Relaxed surfaces of Hf2NbPb (P4/mmm)

Miller indices refer to the conventional cell with roughly a = 3.6 Å, c = 6.6 Å. A slab's termination, or an adsorbate's site, needn't be the most stable one. Unless it was free, the lattice is the bulk crystal's, which may come from another functional.

A (001) slab (4 Hf, 2 Nb and 2 Pb atoms), relaxed in r2SCAN with the first 5 atoms held:
8
Lattice="3.6202 0 0 0 3.6202 0 0 0 26.2879" pbc="T T F"
Hf 0 0 6.261
Nb 1.81 1.81 7.746
Hf 0 0 9.282
Pb 1.81 1.81 11.023
Hf 0 0 12.764
Nb 1.81 1.81 14.281
Hf 0 0 15.828
Pb 1.81 1.81 17.667

A (001) slab with CO added as an adsorbate (1 C, 8 Hf, 4 Nb, 1 O and 4 Pb atoms), relaxed in r2SCAN with the first 10 atoms held:
18
Lattice="3.6202 3.6202 0 -3.6202 3.6202 0 0 0 26.2879" pbc="T T F"
Pb -1.81 1.81 6.121
Pb 1.81 1.81 6.121
Hf 0 0 7.96
Hf 0 3.62 7.96
Nb -1.81 1.81 9.507
Nb 1.81 1.81 9.507
Hf 0 0 11.023
Hf 0 3.62 11.023
Pb -1.81 1.81 12.764
Pb 1.81 1.81 12.764
Hf 0.01 3.615 14.516
Hf 3.61 3.615 14.516
Nb -1.81 5.387 16.009
Nb 1.81 5.418 15.956
Hf 0.128 3.533 17.605
Hf 3.492 3.533 17.605
C 1.81 5.176 17.943
O 1.81 4.243 18.936

A (001) slab with CO added as an adsorbate (1 C, 8 Hf, 4 Nb, 1 O and 4 Pb atoms), relaxed in r2SCAN with the first 10 atoms held:
18
Lattice="3.6202 3.6202 0 -3.6202 3.6202 0 0 0 26.2879" pbc="T T F"
Pb -1.81 1.81 6.121
Pb 1.81 1.81 6.121
Hf 0 0 7.96
Hf 0 3.62 7.96
Nb -1.81 1.81 9.507
Nb 1.81 1.81 9.507
Hf 0 0 11.023
Hf 0 3.62 11.023
Pb -1.81 1.81 12.764
Pb 1.81 1.81 12.764
Hf -0.009 0.009 14.49
Hf 0.007 3.614 14.558
Nb -1.83 1.83 15.937
Nb -1.757 5.377 15.994
Hf -0.034 0.034 17.57
Hf 0.193 3.427 17.6
C -1.415 1.415 18.183
O -2.336 2.336 18.409
